Relaxed structures: amorphous Zr49Ti26Si18Y7 oxide

A learned potential made each cell by melting and quenching, and DFT then relaxed it at 0 K.

A cell of the glass, with its volume free (O67Si6Ti9Y2Zr17), relaxed in r2SCAN+rVV10:
101
Lattice="10.8384 0 0 0 10.8384 0 0 0 10.8384" pbc="T T T"
O 9.485 5.051 0.117
Si 8.997 3.49 0.186
Y 0.961 1.528 0.346
O 7.713 7.148 0.359
O 6.345 9.283 0.601
Zr 0.719 5.558 0.842
O 0.635 10.195 0.842
O 4.628 7.554 0.965
O 4.607 3.052 1.062
O 6.51 4.735 1.224
Si 3.02 7.82 1.167
Ti 7.992 10.099 1.342
Ti 3.849 1.447 1.72
O 1.145 3.602 1.67
O 5.066 0.143 1.82
O 8.868 3.477 1.826
O 2.196 6.575 1.785
Y 8.224 5.939 2.171
Ti 5.277 9.039 2.212
O 7.844 0.857 2.28
O 3.221 9.016 2.321
O 9.391 9.418 2.328
O 2.144 1.111 2.493
O 10.529 1.389 2.57
O 10.447 5.946 2.624
Zr 5.573 3.911 2.849
O 6.934 9.529 2.943
Zr 0.556 10.25 2.866
Ti 8.824 2.251 3.144
O 4.597 2.11 3.326
Zr 1.12 2.752 3.487
O 3.953 4.795 3.487
O 1.017 8.371 3.466
O 5.133 7.603 3.593
Zr 6.099 0.757 3.665
O 7.121 2.647 3.787
O 6.732 5.304 3.773
Ti 0.796 6.629 3.929
O 8.064 7.317 3.931
O 4.834 9.983 4.157
O 10.031 3.063 4.357
O 1.212 4.669 4.425
Zr 8.479 9.214 4.419
Zr 3.202 8.738 4.466
O 10.196 10.395 4.542
Ti 6.302 6.824 4.708
O 2.554 6.868 4.921
O 1.911 10.188 4.954
O 2.653 2.593 5.052
O 7.352 10.837 5.137
Zr 3.149 4.866 5.236
O 10.565 6.628 5.341
O 5.118 1.095 5.683
Zr 10.134 4.668 5.673
O 6.759 8.495 5.811
O 5.065 6.134 6.001
Si 3.905 2.135 6.061
O 8.175 4.584 6.111
Ti 5.865 10.078 6.162
O 4.512 3.643 6.29
O 9.407 8.96 6.349
Zr 0.437 10.128 6.31
O 0.433 1.175 6.488
O 4.094 9.154 6.455
O 0.045 3.869 7.219
O 3.334 1.498 7.453
O 2.661 5.069 7.487
Si 7.936 4.213 7.666
Ti 8.462 9.37 7.827
O 6.683 10.455 7.8
Zr 4.759 5.418 7.855
O 1.852 8.969 7.867
O 9.139 0.252 8.024
O 8.556 2.699 7.964
Si 3.493 8.866 7.968
O 6.388 4.108 8.142
Zr 10.674 2.036 8.153
O 8.699 5.386 8.481
O 4.301 7.529 8.502
O 7.429 8.017 8.741
Si 2.313 4.229 8.891
O 9.864 8.668 8.883
O 4.077 10.055 8.949
Ti 3.884 1.032 9.122
Zr 7.551 1.183 9.055
O 1.582 2.788 9.056
O 0.693 0.311 9.226
O 3.905 3.956 9.278
O 5.551 1.681 9.437
Zr 9.05 6.888 9.738
O 5.664 5.825 9.751
Zr 0.761 9.201 9.914
O 1.624 5.216 9.95
Zr 5.914 7.775 10.092
O 10.031 2.492 10.312
O 7.588 2.963 10.403
Zr 5.713 3.859 10.398
O 8.231 0.043 10.534
O 2.469 8.379 10.616
O 3.109 1.171 10.791
O 10.771 7.314 10.792

A cell of the glass, with its volume free (O65Si6Ti9Y2Zr16), relaxed in r2SCAN+rVV10:
98
Lattice="10.7093 0 0 0 10.7093 0 0 0 10.7093" pbc="T T T"
O 9.88 2.142 0.06
Ti 3.19 5.939 0.249
O 1.375 0.655 0.544
O 8.371 4.832 0.53
O 2.019 7.341 0.538
O 8.211 7.603 0.476
Ti 5.103 10.047 0.642
Zr 4.003 2.77 0.861
Ti 9.436 6.176 0.897
O 5.052 1.102 1.009
O 2.375 4.567 1.034
O 3.404 9.541 0.95
O 7.767 10.572 1.117
Ti 8.404 1.517 1.271
O 4.357 6.643 1.516
O 5.238 4.001 1.843
Zr 9.334 9.35 1.793
O 0.831 9.368 2.01
O 9.849 0.637 2.212
O 2.572 2.375 2.211
O 10.321 4.909 2.22
O 5.792 9.062 2.205
O 9.734 7.349 2.4
Zr 1.147 0.804 2.521
Ti 5.574 5.606 2.5
O 7.701 2.443 2.668
O 7.323 6.038 2.725
Y 2.657 8.18 2.652
Zr 1.421 4.181 2.843
O 2.17 6.102 3.311
O 0.545 2.482 3.668
Zr 9.08 5.846 3.683
Si 5.64 9.239 3.777
O 9.015 9.391 3.949
O 2.279 10.524 4.012
O 5.367 0.099 4.12
Si 7.437 2.786 4.222
O 4.865 5.623 4.189
O 4.194 8.572 4.328
O 5.88 3.048 4.595
O 8.302 4.147 4.61
O 1.307 8.023 4.615
O 2.458 3.911 4.698
Si 1.607 6.411 4.84
O 0.261 5.475 4.851
O 6.577 8.427 4.857
Ti 3.87 0.127 5.154
O 7.942 1.597 5.186
Zr 4.372 3.951 5.434
O 8.682 6.831 5.448
Ti 8.473 8.677 5.421
O 0.233 0.597 5.55
Zr 1.296 2.434 5.607
Ti 1.07 9.611 5.603
O 3.475 1.804 5.678
Zr 4.784 7.106 5.815
O 2.858 6.386 5.905
O 10.275 2.984 6.387
O 10.346 8.861 6.523
O 2.561 10 6.517
Zr 9.201 1.179 6.603
Y 9.16 4.903 6.607
O 5.612 5.33 6.609
O 8.097 9.924 6.825
O 4.95 10.649 6.792
O 3.697 3.924 7.422
O 5.186 7.928 7.498
O 0.073 5.848 7.552
O 1.822 2.077 7.658
Zr 3.431 0.707 8.055
Zr 6.113 9.617 8.149
O 8.526 2.4 8.169
O 10.197 0.371 8.304
O 5.884 2.628 8.438
O 7.898 4.787 8.413
Zr 5.809 4.713 8.539
Zr 9.624 9.18 8.489
O 7.852 8.088 8.666
Ti 2.547 3.801 8.791
Si 0.725 6.396 8.88
O 0.695 8.024 8.935
O 7.34 0.301 9.013
Si 7.202 1.887 9.038
O 1.977 10.451 9.039
O 2.223 5.774 9.136
O 0.629 3.564 9.248
O 4.685 10.579 9.365
Zr 0.739 1.493 9.538
O 2.982 2.223 9.764
Zr 9.25 3.85 9.763
O 4.168 4.445 9.949
O 6.196 6.211 9.866
Si 7.065 7.545 10.034
O 10.413 5.865 10.09
O 6.01 8.767 10.186
O 7.467 2.534 10.503
O 10.106 9.476 10.513
Zr 1.492 9.275 10.639

A cell of the glass, with its volume free (O67Si6Ti9Y2Zr17), relaxed in r2SCAN+rVV10:
101
Lattice="10.7383 0 0 0 10.7383 0 0 0 10.7383" pbc="T T T"
O 7.756 1.947 0.083
O 9.968 6.233 0.137
Si 3.607 7.417 0.069
O 7.315 6.815 0.178
Ti 0.205 4.507 0.342
O 6.546 9.358 0.622
O 2.865 0.296 0.906
O 4.574 6.461 0.93
O 5.243 1.412 1.001
O 2.21 7.225 0.984
Zr 3.411 2.451 1.08
O 10.378 2.963 1.055
O 9.024 8.679 1.099
Si 9.758 10.202 1.051
Si 7.439 8.101 1.154
O 7.834 4.354 1.379
Zr 0.22 7.459 1.402
Ti 8.656 2.654 1.494
O 0.502 9.62 1.545
Zr 4.818 10.21 1.57
O 4.747 4.102 2.008
O 0.626 5.433 2.027
O 9.145 0.526 2.066
Zr 3.071 5.488 2.219
O 2.369 3.518 2.476
Zr 6.186 5.328 2.469
O 7.086 7.535 2.633
Ti 1.912 10.439 2.637
O 3.357 9.185 2.774
O 0.991 1.319 2.972
O 3.59 1.126 3.117
O 8.951 2.539 3.387
O 4.592 6.299 3.43
O 10.521 7.489 3.354
O 5.792 10.242 3.429
O 2.155 6.399 3.824
Ti 0.201 5.648 3.879
O 9.215 5.216 4.019
Zr 9.976 0.724 4.066
O 6.598 4.322 4.239
O 1.076 9.91 4.199
Zr 2.164 2.567 4.328
O 9.176 9.647 4.278
Ti 4.543 0.423 4.552
Zr 3.589 7.633 4.627
Y 7.178 8.804 4.601
Zr 8.382 3.66 4.944
O 3.617 3.77 4.94
O 0.904 4.145 4.86
Zr 10.555 8.406 5.279
O 3.89 9.604 5.296
O 5.616 1.683 5.38
O 5.624 7.577 5.408
O 8.559 1.363 5.505
O 0.473 1.714 5.546
O 2.965 1.063 5.599
O 0.163 6.328 5.734
O 1.837 8.258 5.898
Zr 5.24 3.781 6.039
O 8.636 7.808 6.143
Ti 2.277 10.149 6.265
Ti 7.056 1.104 6.452
O 0.11 10.041 6.517
O 6.658 10.108 6.474
Ti 0.546 4.769 6.613
O 7.235 3.175 6.674
O 3.664 6.851 6.651
O 9.603 4.008 6.759
O 5.857 5.444 6.897
Si 5.305 6.936 6.889
Si 0.646 1.712 7.166
O 1.392 3.115 7.47
Si 8.949 7.615 7.73
O 4.394 3.156 7.765
O 10.596 7.811 7.838
O 3.156 9.43 7.754
O 1.625 0.58 7.853
O 1.634 5.465 7.939
Zr 2.066 7.536 7.948
O 10.023 1.459 8.024
O 5.798 7.811 8.118
O 7.222 1.296 8.347
Zr 8.603 3 8.319
O 8.435 6.28 8.441
O 8.546 9.001 8.543
Zr 10.45 9.959 8.561
Y 6.384 9.652 8.808
Zr 2.886 3.787 8.889
O 4.856 0.485 9.29
O 7.148 4.041 9.38
O 3.293 6.82 9.351
O 1.326 9.127 9.452
Zr 2.893 10.696 9.519
O 9.723 4.159 9.589
O 2.466 1.99 9.876
Zr 5.946 2.226 9.907
Ti 8.218 5.441 10.068
O 9.853 0.003 10.305
O 4.422 3.489 10.318
O 1.973 4.457 10.716
O 4.027 8.991 10.659

A cell of the glass, with its volume free (O66Si6Ti8Y4Zr16), relaxed in r2SCAN+rVV10:
100
Lattice="10.6331 0 0 0 10.6331 0 0 0 10.6331" pbc="T T T"
O 5.854 2.078 0.014
O 4.398 10.381 0.09
O 2.917 2.136 0.225
O 3.299 4.959 0.384
O 5.79 8.093 0.375
Zr 10.611 9.132 0.368
O 6.002 5.168 0.642
O 10.399 6.833 0.61
Zr 3.868 8.576 0.741
O 9.188 2.48 0.765
O 0.854 4.412 0.929
Zr 7.319 9.024 1.142
O 9.14 10.279 1.147
O 2.179 7.134 1.419
Si 6.13 1.908 1.618
O 6.98 0.559 1.828
Ti 10.376 3.331 1.804
O 9.041 4.858 1.946
Si 9.541 6.397 1.923
O 8.166 7.236 1.93
O 0.728 1.489 2.087
Zr 2.779 1.15 2.323
O 4.671 1.931 2.305
O 6.938 3.099 2.28
O 2.994 9.78 2.266
O 0.49 9.22 2.355
Zr 3.395 5.375 2.466
Zr 7.02 5.053 2.651
O 4.21 7.374 2.701
O 6.278 9.193 2.884
Ti 10.298 0.2 3.178
O 2.603 3.565 3.2
O 10.526 6.594 3.2
O 5.039 4.64 3.262
Zr 2.107 8.139 3.352
Ti 7.279 0.01 3.698
O 10.434 3.513 3.71
O 8.918 1.56 3.84
O 8.88 9.738 3.868
O 2.276 5.988 4.026
O 6.631 6.513 4.003
O 3.08 1.204 4.295
Y 4.65 2.788 4.441
Zr 5.382 8.089 4.357
O 6.29 1.312 4.546
O 8.074 4.262 4.516
O 0.593 0.108 4.673
O 3.497 8.866 4.694
Si 9.056 2.925 4.821
Zr 1.437 4.149 4.801
Si 10.493 6.829 4.829
O 0.83 8.12 5.029
O 9.045 7.369 5.252
O 6.634 9.627 5.257
O 0.298 5.563 5.71
O 10.324 3.054 6.023
Y 7.507 6.001 5.96
Y 9.745 9.417 5.971
Y 2.692 10.439 5.971
O 7.96 2.215 6.11
O 3.056 3.592 6.067
Ti 6.577 0.597 6.328
O 5.546 7.147 6.261
O 5.603 3.713 6.51
O 4.818 0.619 6.637
O 2.962 8.33 7.196
Si 4.142 3.801 7.274
O 8.475 4.574 7.348
O 8.036 10.067 7.28
O 0.799 9.815 7.374
Ti 7.347 3.13 7.631
O 8.671 7.339 7.727
Ti 10.22 3.677 7.85
Zr 4.446 7.195 7.943
O 6.653 1.452 8.163
O 3.874 5.153 8.151
O 5.344 9.147 8.307
O 2.933 0.168 8.358
O 1.011 2.696 8.419
O 4.053 2.632 8.453
Ti 1.888 8.953 8.526
Zr 7.321 8.724 8.585
O 8.956 2.584 8.678
O 0.195 5.274 8.85
O 6.294 6.694 8.877
Zr 5.003 0.444 9
O 6.292 4.102 9.049
Ti 9.53 6.683 9.165
O 0.593 7.769 9.241
Zr 1.687 1.22 9.551
O 10.413 0.368 9.744
O 3.187 7.485 9.659
Si 6.757 5.459 9.853
O 8.345 5.575 10.011
O 7.095 10.281 9.964
Zr 8.611 1.107 10.148
O 8.739 8.326 10.07
Zr 4.479 3.568 10.217
Zr 1.59 6.017 10.406
O 1.839 9.733 10.388

A cell of the glass, with its volume free (O67Si6Ti9Y2Zr17), relaxed in r2SCAN+rVV10:
101
Lattice="10.749 0 0 0 10.749 0 0 0 10.749" pbc="T T T"
O 1.01 5.602 0.146
O 6.041 9.385 0.112
O 3.333 3.318 0.173
O 1.173 9.64 0.21
Zr 8.064 2.469 0.335
O 9.073 9.646 0.432
Y 10.645 7.78 0.481
O 4.36 5.719 0.556
Ti 5.007 3.773 0.864
O 3.824 10.335 1.048
O 7.329 6.777 1.297
O 9.626 3.46 1.564
O 6.91 4.051 1.69
Zr 2.484 5.617 1.65
Zr 5.78 0.062 1.775
O 10.308 0.848 1.781
O 7.646 1.04 1.779
O 1.835 7.535 1.789
O 5.077 2.101 2.028
Y 1.865 10.065 2.207
Ti 9.084 10.302 2.165
O 10.288 6.307 2.331
O 1.918 1.464 2.353
Ti 0.236 2.458 2.419
O 1.509 3.894 2.359
Zr 8.666 5.142 2.354
O 7.317 9.298 2.443
O 10.493 8.957 2.535
O 4.181 4.339 2.558
Si 6.929 7.734 2.567
O 5.396 7.657 3.009
Zr 3.082 2.749 3.306
O 5.021 10.422 3.54
Zr 6.227 3.522 3.596
O 7.962 6.955 3.59
Zr 0.657 7.409 3.631
O 2.137 6.015 3.814
O 8.258 4.131 4.042
O 10.417 2.2 4.144
O 2.668 8.924 4.102
O 8.962 10.614 4.163
O 0.836 10.601 4.374
Si 10.249 0.682 4.72
O 4.671 2.699 4.66
O 5.857 5.079 4.661
O 6.981 1.941 4.761
Zr 4.925 8.527 4.782
O 3.263 0.884 4.908
Ti 5.417 0.887 5.034
O 2.235 3.598 5.008
O 10.258 6.764 5.177
Ti 8.224 6.99 5.474
O 6.389 10.04 5.49
Ti 2.267 10.085 5.497
Ti 2.676 5.444 5.553
O 3.924 6.902 5.651
O 6.469 7.491 5.745
Zr 8.117 3.328 6.158
O 9.952 0.652 6.318
Zr 3.352 2.454 6.45
O 7.965 5.506 6.428
O 3.871 9.394 6.414
O 8.973 8.396 6.537
Zr 8.081 10.336 6.486
O 3.917 4.504 6.558
Zr 5.725 5.563 6.57
O 1.332 8.829 6.561
O 5.029 1.222 6.78
O 1.778 6.315 6.926
O 1.73 1.388 6.973
O 9.863 3.332 6.992
Zr 10.678 7.35 7.202
O 7.726 1.485 7.285
O 6.456 3.709 7.337
Zr 3.121 7.918 7.59
Zr 0.056 1.828 7.941
O 4.815 6.786 7.983
O 7.344 9.682 8.193
O 10.135 5.852 8.358
Zr 6.055 1.853 8.504
O 3.914 2.71 8.462
O 2.65 9.773 8.795
O 0.043 0.048 8.874
O 1.396 3.384 8.991
O 0.595 8.181 9.014
O 3.387 5.214 9.14
O 4.895 0.408 9.388
Si 2.977 3.663 9.365
Si 1.115 9.715 9.354
O 9.589 2.698 9.705
Zr 10.496 4.572 9.743
O 6.222 5.983 9.749
Si 4.556 6.306 9.673
O 8.332 7.726 9.818
O 3.833 7.818 9.805
O 7.476 0.877 9.925
Ti 7.635 9.674 9.946
Ti 4.174 9.761 10.126
O 6.184 3.078 10.254
Si 7.592 6.455 10.426
O 8.679 5.247 10.7

A cell of the glass, with its volume free (O65Si6Ti9Y2Zr16), relaxed in r2SCAN+rVV10:
98
Lattice="10.66 0 0 0 10.66 0 0 0 10.66" pbc="T T T"
O 1.668 7.158 0.054
O 4.688 7.307 0.617
Si 2.247 0.046 0.731
O 8.412 0.617 0.671
O 1.709 4.48 0.801
O 5.236 1.05 1.261
O 8.559 4.156 1.309
O 7.201 8.578 1.288
O 0.916 0.531 1.468
Zr 5.474 9.638 1.469
O 3.329 9.739 1.49
Zr 10.431 5.16 1.568
O 9.519 6.864 1.581
O 6.269 5.439 1.796
O 3.913 3.01 1.892
Ti 9.765 0.541 1.954
Si 5.134 6.508 1.994
Y 2.419 7.684 2.149
Ti 2.71 4.256 2.407
O 3.748 5.813 2.524
Zr 8.468 7.975 2.77
O 1.231 5.947 2.899
O 9.246 9.818 2.891
O 9.508 1.922 3.031
O 6.313 2.906 2.958
Ti 5.044 1.667 3.087
Zr 7.586 4.431 3.088
O 5.238 7.771 3.06
O 1.193 8.958 3.229
O 6.062 10.557 3.226
O 9.812 4.557 3.51
O 3.349 0.881 3.783
O 2.02 3.664 3.939
O 7.562 6.42 3.855
O 9.996 7.526 4.267
Si 0.632 8.684 4.709
O 7.266 8.752 4.813
Zr 0.431 5.578 4.852
Ti 6.003 7.135 4.908
Si 2.404 0.463 5.013
O 1.025 1.39 5.049
O 5.629 1.5 4.99
Zr 9.631 2.408 4.975
O 8.014 3.63 5.019
Ti 6.77 10.649 5.007
O 5.662 5.268 5.091
O 8.385 0.685 5.367
O 1.312 7.388 5.535
O 2.091 9.587 5.452
O 10.202 9.447 5.691
O 4.339 7.396 5.85
Zr 2.137 3.047 5.972
O 0.188 3.818 6.026
O 2.314 5.187 6.015
Zr 8.791 7.758 6.05
O 9.41 5.868 6.211
O 3.127 1.072 6.391
O 4.108 3.361 6.496
O 7.009 6.855 6.471
Zr 7.457 4.766 6.608
Zr 4.234 5.374 6.585
Ti 5.286 1.883 6.826
O 6.04 10.527 6.817
Zr 2.629 8.023 6.995
O 9.631 2.042 7.101
O 6.655 2.83 7.137
Zr 9.498 0.027 7.251
O 8.709 8.792 7.74
O 5.782 5.129 7.916
O 1.609 2.508 7.957
O 3.556 9.58 8.003
O 0.645 10.658 7.977
O 8.524 4.371 8.236
Zr 10.439 3.553 8.3
O 1.132 7.933 8.285
O 3.536 6.54 8.366
Ti 5.342 9.859 8.415
Zr 2.395 0.71 8.452
O 5.931 8.138 8.593
O 4.631 1.39 8.651
O 1.416 4.874 8.669
O 8.107 0.394 8.853
Zr 5.447 6.367 9.453
O 9.468 2.519 9.809
Si 0.909 8.373 9.82
Ti 2.434 5.451 9.887
Y 8.021 8.855 9.864
Si 8.162 1.551 10.012
O 7.382 6.178 9.998
O 4.134 4.52 10.101
Ti 8.291 4.583 10.139
O 10.015 5.042 10.134
O 1.838 9.742 10.098
O 6.884 2.618 10.165
O 5.862 10.059 10.156
O 10.101 8.723 10.294
O 2.892 1.282 10.501
Zr 4.776 2.448 10.535
